Relaxed structures from a DFT study of gaseous SiClBr2; name: dibromochlorosilyl radical

They can include metastable forms and fragments. An ion may have rearranged or come apart. Learned potentials proposed many of the starting structures.

The neutral form of SiClBr2 (2 Br, 1 Cl and 1 Si atoms, doublet), relaxed in ωB97X-D3(BJ):
4
pbc="F F F"
Si -0.422 -0.061 -0.335
Cl 1.064 -1.242 -1.084
Br 0.275 2.027 -0.286
Br -0.916 -0.725 1.705

The cation of SiClBr2 (2 Br, 1 Cl and 1 Si atoms, charge +1, singlet), relaxed in ωB97X-D3(BJ):
4
pbc="F F F"
Si 0.015 -0.018 -0.016
Cl 1.053 -1.265 -1.098
Br 0.082 2.032 -0.455
Br -1.149 -0.749 1.569

The anion of SiClBr2 (2 Br, 1 Cl and 1 Si atoms, charge -1, singlet), relaxed in ωB97X-D3(BJ):
4
pbc="F F F"
Si -0.662 -0.08 -0.548
Cl 1.141 -1.209 -0.993
Br 0.381 2.009 -0.177
Br -0.861 -0.72 1.719
